Relaxed surfaces of MnTi4C5 (I4/m)

Miller indices refer to the conventional cell with roughly a = 6.8 Å, c = 4.3 Å. A slab's termination, or an adsorbate's site, needn't be the most stable one. Unless it was free, the lattice is the bulk crystal's, which may come from another functional.

A (001) slab (30 C, 6 Mn and 24 Ti atoms), relaxed in r2SCAN:
60
Lattice="6.7683 0 0 0 6.7683 0 0 0 25.482" pbc="T T F"
C 4.753 0.677 7.322
C 0.677 2.015 7.322
C 3.384 3.384 7.321
C 6.091 4.753 7.322
C 2.015 6.091 7.322
Mn 0 0 7.438
Ti 2.703 1.344 7.413
Ti 5.424 2.703 7.413
Ti 1.344 4.065 7.413
Ti 4.065 5.424 7.413
C 0 0 9.54
Ti 4.747 0.672 9.529
C 2.702 1.378 9.484
Ti 0.672 2.021 9.529
C 5.39 2.702 9.484
Mn 3.384 3.384 9.495
C 1.378 4.066 9.484
Ti 6.097 4.747 9.529
C 4.066 5.39 9.484
Ti 2.021 6.097 9.529
C 3.384 3.384 11.643
Mn 0 0 11.679
C 4.758 0.682 11.657
Ti 2.716 1.364 11.664
C 0.682 2.01 11.657
Ti 5.404 2.716 11.664
Ti 1.364 4.052 11.664
C 6.087 4.758 11.657
Ti 4.052 5.404 11.664
C 2.01 6.087 11.657
C 0 0 13.839
Ti 4.748 0.668 13.818
C 2.703 1.374 13.825
Ti 0.668 2.02 13.818
C 5.394 2.703 13.825
Mn 3.384 3.384 13.802
C 1.374 4.066 13.825
Ti 6.1 4.748 13.818
C 4.066 5.394 13.825
Ti 2.02 6.1 13.818
C 3.384 3.384 15.942
Mn 0 0 15.986
C 4.762 0.682 15.998
Ti 2.713 1.363 15.953
C 0.682 2.006 15.998
Ti 5.405 2.713 15.953
Ti 1.363 4.056 15.953
C 6.086 4.762 15.998
Ti 4.056 5.405 15.953
C 2.006 6.086 15.998
Mn 3.384 3.384 18.044
Ti 4.728 0.681 18.068
Ti 0.681 2.04 18.068
Ti 6.088 4.728 18.068
Ti 2.04 6.088 18.068
C 0 0 18.161
C 2.707 1.369 18.16
C 5.399 2.707 18.16
C 1.369 4.061 18.16
C 4.061 5.399 18.16

A (310) slab (50 C, 10 Mn and 40 Ti atoms), relaxed in r2SCAN:
100
Lattice="4.3128 0 0 0 21.4031 0 0 0 23.3045" pbc="T T F"
C 0 2.147 7.339
C 2.156 4.28 7.339
C 2.156 12.849 7.339
C 0 14.981 7.339
Ti 2.156 2.129 7.428
Ti 0 4.296 7.441
C 0 6.458 7.372
Ti 2.156 6.453 7.436
C 2.156 8.556 7.39
C 0 10.659 7.352
Ti 0 12.83 7.428
Ti 2.156 14.998 7.441
Ti 0 17.155 7.436
C 2.156 17.16 7.372
C 0 19.257 7.39
C 2.156 21.361 7.352
Ti 2.156 10.66 7.451
Ti 0 21.362 7.451
Mn 0 8.561 7.557
Mn 2.156 19.262 7.557
Ti 2.156 0.016 9.545
Ti 0 2.147 9.522
C 2.156 2.166 9.495
C 0 4.279 9.485
Mn 2.156 4.283 9.522
Ti 0 6.399 9.543
C 2.156 6.397 9.49
C 0 8.569 9.502
Ti 2.156 8.556 9.538
Ti 0 10.718 9.545
C 2.156 10.692 9.526
Ti 2.156 12.849 9.522
C 0 12.867 9.495
Mn 0 14.984 9.522
C 2.156 14.981 9.485
C 0 17.098 9.49
Ti 2.156 17.1 9.543
Ti 0 19.257 9.538
C 2.156 19.27 9.502
C 0 21.393 9.526
C 0 2.12 11.638
Ti 2.156 2.137 11.646
Ti 0 4.279 11.638
C 2.156 4.292 11.632
Ti 0 12.839 11.646
C 2.156 12.822 11.638
C 0 14.994 11.632
Ti 2.156 14.98 11.638
Mn 0 0 11.652
C 2.156 0 11.652
C 0 6.41 11.673
Ti 2.156 6.423 11.666
Ti 0 8.565 11.658
C 2.156 8.581 11.666
C 0 10.702 11.652
Mn 2.156 10.702 11.652
Ti 0 17.124 11.666
C 2.156 17.111 11.673
C 0 19.283 11.666
Ti 2.156 19.266 11.658
C 0 0.01 13.779
Ti 0 2.146 13.766
C 2.156 2.133 13.803
C 0 4.305 13.815
Ti 2.156 4.303 13.762
Mn 0 6.419 13.782
C 2.156 6.422 13.819
C 0 8.536 13.809
Ti 2.156 8.554 13.782
Ti 0 10.685 13.759
C 2.156 10.711 13.779
C 0 12.834 13.803
Ti 2.156 12.847 13.766
Ti 0 15.004 13.762
C 2.156 15.006 13.815
C 0 17.124 13.819
Mn 2.156 17.121 13.782
C 2.156 19.237 13.809
Ti 0 19.256 13.782
Ti 2.156 21.387 13.759
Mn 2.156 2.141 15.747
Mn 0 12.842 15.747
Ti 0 0.041 15.854
C 0 2.146 15.915
Ti 0 4.248 15.868
C 2.156 4.243 15.932
Ti 2.156 6.406 15.864
Ti 0 8.573 15.876
Ti 2.156 10.743 15.854
C 2.156 12.848 15.915
C 0 14.945 15.932
Ti 2.156 14.95 15.868
Ti 0 17.107 15.864
Ti 2.156 19.274 15.876
C 2.156 0.042 15.953
C 0 6.422 15.966
C 2.156 8.555 15.966
C 0 10.744 15.953
C 2.156 17.123 15.966
C 0 19.256 15.966
